Relaxed structures from a DFT study of AsH3 adsorbed on bare rutile SnO2(110)

They can include metastable forms and reference structures, such as a clean host or a free molecule. Learned potentials proposed many of the starting structures, and made any amorphous part.

A slab (AsH3O96Sn48), relaxed in r2SCAN+rVV10 with the first 72 atoms held:
148
Lattice="11.7086 0 0 4.0184 10.9974 0 0 0 30" pbc="T T F"
O 7.163 0.916 5
O 9.784 2.749 5
O 12.405 4.582 5
O 3.318 6.415 5
O 5.939 8.248 5
O 8.56 10.081 5
Sn 5.852 0 6.164
Sn 8.473 1.833 6.164
Sn 11.095 3.666 6.164
Sn 13.716 5.498 6.164
Sn 4.628 7.331 6.164
Sn 7.25 9.164 6.164
O 9.682 0.104 6.285
O 4.644 1.728 6.286
O 12.303 1.937 6.285
O 7.265 3.561 6.286
O 3.216 3.77 6.285
O 9.886 5.394 6.286
O 5.837 5.603 6.285
O 12.507 7.226 6.286
O 8.458 7.436 6.285
O 3.42 9.059 6.286
O 11.079 9.269 6.285
O 6.041 10.892 6.286
Sn 11.706 0 6.57
Sn 2.619 1.833 6.57
Sn 5.24 3.666 6.57
Sn 7.861 5.498 6.57
Sn 10.482 7.331 6.57
Sn 13.104 9.164 6.57
O 7.163 0.916 7.616
O 9.784 2.749 7.616
O 12.405 4.582 7.616
O 3.318 6.415 7.616
O 5.939 8.248 7.616
O 8.56 10.08 7.616
O 11.706 0 8.556
O 2.619 1.833 8.556
O 5.24 3.666 8.556
O 7.861 5.499 8.556
O 10.482 7.332 8.556
O 13.103 9.165 8.556
Sn 7.163 0.916 9.634
Sn 9.784 2.749 9.634
Sn 12.405 4.582 9.634
Sn 3.317 6.415 9.634
Sn 5.939 8.248 9.634
Sn 8.56 10.081 9.634
O 9.226 0.756 9.745
O 5.099 1.077 9.744
O 11.848 2.589 9.745
O 7.72 2.91 9.744
O 2.76 4.421 9.745
O 10.341 4.743 9.744
O 5.381 6.254 9.745
O 12.962 6.576 9.744
O 8.002 8.087 9.745
O 3.875 8.409 9.744
O 10.623 9.92 9.745
O 6.496 10.242 9.744
Sn 1.308 0.916 9.898
Sn 3.929 2.749 9.898
Sn 6.551 4.582 9.898
Sn 9.172 6.415 9.898
Sn 11.793 8.248 9.898
Sn 14.414 10.081 9.898
O 11.706 0 11.166
O 2.619 1.833 11.166
O 5.24 3.666 11.166
O 7.861 5.498 11.166
O 10.482 7.331 11.166
O 13.104 9.164 11.166
O 7.155 0.921 11.714
O 9.791 2.767 11.718
O 12.399 4.59 11.735
O 3.298 6.414 11.718
O 5.937 8.257 11.714
O 8.555 10.087 11.719
Sn 5.849 0.004 12.985
Sn 8.472 1.837 12.966
Sn 11.101 3.676 13.019
Sn 13.703 5.496 13.019
Sn 4.625 7.334 12.965
Sn 7.246 9.169 12.985
O 9.64 0.163 13.12
O 4.681 1.675 13.149
O 12.264 1.995 13.141
O 7.301 3.508 13.147
O 3.175 3.826 13.142
O 5.796 5.663 13.12
O 8.414 7.497 13.127
O 3.457 9.007 13.147
O 11.037 9.331 13.127
O 6.077 10.839 13.149
Sn 11.701 0.005 13.249
Sn 5.237 3.672 13.249
O 9.92 5.346 13.164
Sn 7.855 5.504 13.245
O 12.54 7.178 13.164
Sn 10.476 7.34 13.246
Sn 13.101 9.172 13.245
Sn 2.616 1.837 13.252
O 7.165 0.91 14.324
O 9.776 2.722 14.307
O 3.346 6.414 14.307
O 5.944 8.244 14.324
O 8.562 10.078 14.33
O 12.412 4.571 14.387
O 11.692 0.011 15.269
O 2.619 1.833 15.272
O 5.235 3.683 15.268
O 7.816 5.538 15.263
O 10.441 7.391 15.265
O 13.082 9.22 15.263
Sn 7.152 0.913 16.307
Sn 9.766 2.738 16.281
Sn 3.334 6.428 16.281
Sn 5.946 8.257 16.307
Sn 8.552 10.091 16.31
Sn 12.388 4.607 16.423
O 10.316 4.679 16.465
O 13.031 6.577 16.466
O 9.169 0.809 16.627
O 5.127 1.03 16.595
O 11.77 2.632 16.602
O 7.742 2.853 16.576
O 2.746 4.51 16.602
O 5.351 6.326 16.627
O 7.97 8.155 16.645
O 3.921 8.368 16.576
O 10.571 9.973 16.645
O 6.531 10.199 16.595
Sn 1.292 0.933 16.71
Sn 3.92 2.771 16.71
Sn 6.548 4.587 16.721
Sn 9.167 6.408 16.686
Sn 11.801 8.251 16.686
Sn 14.411 10.085 16.721
O 2.586 1.88 17.884
O 5.245 3.66 17.89
O 7.881 5.486 17.886
O 10.57 7.206 17.865
O 13.109 9.141 17.885
O 4.021 10.991 17.891
As 12.182 4.902 19.16
H 10.803 4.854 19.731
H 12.673 6.194 19.729
H 12.893 3.911 20.034

A slab (AsH3O96Sn48), relaxed in r2SCAN+rVV10 with the first 72 atoms held:
148
Lattice="11.7086 0 0 4.0184 10.9974 0 0 0 30" pbc="T T F"
O 7.163 0.916 5
O 9.784 2.749 5
O 12.405 4.582 5
O 3.318 6.415 5
O 5.939 8.248 5
O 8.56 10.081 5
Sn 5.852 0 6.164
Sn 8.473 1.833 6.164
Sn 11.095 3.666 6.164
Sn 13.716 5.498 6.164
Sn 4.628 7.331 6.164
Sn 7.25 9.164 6.164
O 9.682 0.104 6.285
O 4.644 1.728 6.286
O 12.303 1.937 6.285
O 7.265 3.561 6.286
O 3.216 3.77 6.285
O 9.886 5.394 6.286
O 5.837 5.603 6.285
O 12.507 7.226 6.286
O 8.458 7.436 6.285
O 3.42 9.059 6.286
O 11.079 9.269 6.285
O 6.041 10.892 6.286
Sn 11.706 0 6.57
Sn 2.619 1.833 6.57
Sn 5.24 3.666 6.57
Sn 7.861 5.498 6.57
Sn 10.482 7.331 6.57
Sn 13.104 9.164 6.57
O 7.163 0.916 7.616
O 9.784 2.749 7.616
O 12.405 4.582 7.616
O 3.318 6.415 7.616
O 5.939 8.248 7.616
O 8.56 10.08 7.616
O 11.706 0 8.556
O 2.619 1.833 8.556
O 5.24 3.666 8.556
O 7.861 5.499 8.556
O 10.482 7.332 8.556
O 13.103 9.165 8.556
Sn 7.163 0.916 9.634
Sn 9.784 2.749 9.634
Sn 12.405 4.582 9.634
Sn 3.317 6.415 9.634
Sn 5.939 8.248 9.634
Sn 8.56 10.081 9.634
O 9.226 0.756 9.745
O 5.099 1.077 9.744
O 11.848 2.589 9.745
O 7.72 2.91 9.744
O 2.76 4.421 9.745
O 10.341 4.743 9.744
O 5.381 6.254 9.745
O 12.962 6.576 9.744
O 8.002 8.087 9.745
O 3.875 8.409 9.744
O 10.623 9.92 9.745
O 6.496 10.242 9.744
Sn 1.308 0.916 9.898
Sn 3.929 2.749 9.898
Sn 6.551 4.582 9.898
Sn 9.172 6.415 9.898
Sn 11.793 8.248 9.898
Sn 14.414 10.081 9.898
O 11.706 0 11.166
O 2.619 1.833 11.166
O 5.24 3.666 11.166
O 7.861 5.498 11.166
O 10.482 7.331 11.166
O 13.104 9.164 11.166
O 7.17 0.912 11.714
O 9.787 2.744 11.719
O 12.406 4.575 11.714
O 3.335 6.417 11.718
O 5.943 8.241 11.735
O 8.551 10.065 11.718
Sn 8.476 1.829 12.985
Sn 11.097 3.662 12.985
Sn 2.01 5.497 12.966
Sn 4.64 7.335 13.019
Sn 7.242 9.155 13.019
Sn 9.871 10.994 12.965
O 9.643 0.158 13.147
O 4.685 1.67 13.121
O 12.266 1.992 13.147
O 7.306 3.5 13.128
O 3.177 3.824 13.145
O 9.929 5.334 13.128
O 12.547 7.168 13.121
O 3.46 9.005 13.143
O 11.042 9.323 13.145
O 6.079 10.836 13.143
Sn 2.623 1.828 13.249
Sn 5.242 3.659 13.246
Sn 7.867 5.491 13.246
O 5.803 5.653 13.163
Sn 10.488 7.327 13.246
O 8.422 7.485 13.163
Sn 13.106 9.159 13.249
Sn 4.019 10.994 13.252
O 7.16 0.922 14.324
O 9.782 2.752 14.33
O 12.4 4.586 14.324
O 3.29 6.416 14.307
O 8.569 10.107 14.307
O 5.931 8.258 14.387
O 11.704 0.003 15.272
O 2.632 1.825 15.268
O 5.259 3.614 15.263
O 7.901 5.442 15.265
O 10.524 7.296 15.263
O 13.107 9.15 15.269
Sn 7.173 0.92 16.307
Sn 9.791 2.74 16.31
Sn 12.398 4.574 16.306
Sn 3.301 6.403 16.281
Sn 8.577 10.092 16.281
Sn 5.955 8.225 16.423
O 5.312 6.255 16.472
O 8.026 8.152 16.472
O 9.197 0.804 16.598
O 5.155 1.025 16.624
O 11.812 2.632 16.598
O 7.772 2.857 16.642
O 2.714 4.463 16.579
O 10.373 4.676 16.642
O 12.992 6.505 16.624
O 3.888 8.322 16.598
O 10.601 9.978 16.579
O 6.574 10.2 16.598
Sn 1.325 0.901 16.709
Sn 3.932 2.746 16.721
Sn 6.542 4.581 16.687
Sn 9.176 6.423 16.687
Sn 11.795 8.244 16.721
Sn 14.423 10.061 16.71
O 2.615 1.839 17.89
O 5.236 3.687 17.886
O 7.775 5.622 17.866
O 10.463 7.343 17.886
O 13.1 9.17 17.891
O 4.051 10.948 17.884
As 6.148 7.951 19.161
H 5.642 6.668 19.738
H 7.526 7.987 19.737
H 5.445 8.957 20.023

A slab (AsH3O96Sn48), relaxed in r2SCAN+rVV10 with the first 72 atoms held:
148
Lattice="11.7086 0 0 4.0184 10.9974 0 0 0 30" pbc="T T F"
O 7.163 0.916 5
O 9.784 2.749 5
O 12.405 4.582 5
O 3.318 6.415 5
O 5.939 8.248 5
O 8.56 10.081 5
Sn 5.852 0 6.164
Sn 8.473 1.833 6.164
Sn 11.095 3.666 6.164
Sn 13.716 5.498 6.164
Sn 4.628 7.331 6.164
Sn 7.25 9.164 6.164
O 9.682 0.104 6.285
O 4.644 1.728 6.286
O 12.303 1.937 6.285
O 7.265 3.561 6.286
O 3.216 3.77 6.285
O 9.886 5.394 6.286
O 5.837 5.603 6.285
O 12.507 7.226 6.286
O 8.458 7.436 6.285
O 3.42 9.059 6.286
O 11.079 9.269 6.285
O 6.041 10.892 6.286
Sn 11.706 0 6.57
Sn 2.619 1.833 6.57
Sn 5.24 3.666 6.57
Sn 7.861 5.498 6.57
Sn 10.482 7.331 6.57
Sn 13.104 9.164 6.57
O 7.163 0.916 7.616
O 9.784 2.749 7.616
O 12.405 4.582 7.616
O 3.318 6.415 7.616
O 5.939 8.248 7.616
O 8.56 10.08 7.616
O 11.706 0 8.556
O 2.619 1.833 8.556
O 5.24 3.666 8.556
O 7.861 5.499 8.556
O 10.482 7.332 8.556
O 13.103 9.165 8.556
Sn 7.163 0.916 9.634
Sn 9.784 2.749 9.634
Sn 12.405 4.582 9.634
Sn 3.317 6.415 9.634
Sn 5.939 8.248 9.634
Sn 8.56 10.081 9.634
O 9.226 0.756 9.745
O 5.099 1.077 9.744
O 11.848 2.589 9.745
O 7.72 2.91 9.744
O 2.76 4.421 9.745
O 10.341 4.743 9.744
O 5.381 6.254 9.745
O 12.962 6.576 9.744
O 8.002 8.087 9.745
O 3.875 8.409 9.744
O 10.623 9.92 9.745
O 6.496 10.242 9.744
Sn 1.308 0.916 9.898
Sn 3.929 2.749 9.898
Sn 6.551 4.582 9.898
Sn 9.172 6.415 9.898
Sn 11.793 8.248 9.898
Sn 14.414 10.081 9.898
O 11.706 0 11.166
O 2.619 1.833 11.166
O 5.24 3.666 11.166
O 7.861 5.498 11.166
O 10.482 7.331 11.166
O 13.104 9.164 11.166
O 7.163 0.916 11.731
O 9.772 2.768 11.731
O 12.391 4.6 11.731
O 3.317 6.414 11.73
O 5.952 8.23 11.73
O 8.572 10.062 11.73
Sn 5.853 0.001 12.999
Sn 8.472 1.832 12.998
Sn 11.095 3.665 12.995
Sn 13.715 5.499 13
Sn 4.628 7.331 12.997
Sn 7.249 9.165 12.995
O 9.649 0.167 13.156
O 4.677 1.666 13.153
O 12.262 1.994 13.165
O 7.298 3.508 13.186
Sn 5.227 3.656 13.231
O 3.168 3.823 13.157
O 9.918 5.348 13.222
Sn 7.852 5.492 13.231
O 5.798 5.652 13.186
O 12.545 7.178 13.184
Sn 10.49 7.338 13.227
O 8.425 7.482 13.22
O 3.467 9.007 13.153
Sn 13.118 9.174 13.231
O 11.047 9.323 13.185
O 6.081 10.835 13.162
Sn 0.002 0.002 13.259
Sn 2.615 1.829 13.259
O 9.777 2.762 14.35
O 5.947 8.24 14.349
O 8.565 10.07 14.349
O 7.162 0.919 14.359
O 12.394 4.59 14.353
O 3.319 6.414 14.352
O 0.006 0.001 15.297
O 2.615 1.824 15.297
O 5.196 3.625 15.261
O 7.826 5.471 15.319
O 10.518 7.359 15.309
O 13.154 9.198 15.26
Sn 9.794 2.727 16.331
Sn 12.417 4.571 16.338
Sn 3.322 6.412 16.342
Sn 5.938 8.247 16.334
Sn 8.559 10.085 16.333
Sn 7.162 0.914 16.35
Sn 9.178 6.414 16.543
O 9.183 0.801 16.647
O 11.804 2.652 16.642
Sn 6.462 4.516 16.629
O 5.375 6.29 16.631
O 12.977 6.534 16.622
Sn 11.881 8.306 16.622
O 10.588 9.938 16.649
Sn 1.311 0.909 16.748
O 5.143 1.016 16.651
O 7.765 2.886 16.67
O 2.728 4.48 16.655
O 10.349 4.719 16.696
O 8.001 8.097 16.652
O 3.918 8.344 16.652
O 6.548 10.165 16.653
Sn 3.901 2.724 16.762
Sn 14.447 10.094 16.76
O 0.009 0.009 17.938
O 2.604 1.821 17.939
O 5.245 3.657 17.91
O 7.826 5.558 17.923
O 10.492 7.31 17.926
O 13.107 9.15 17.911
H 8.102 5.148 18.751
H 12.003 5.675 19.137
As 10.875 6.619 19.577
H 11.885 7.702 19.917
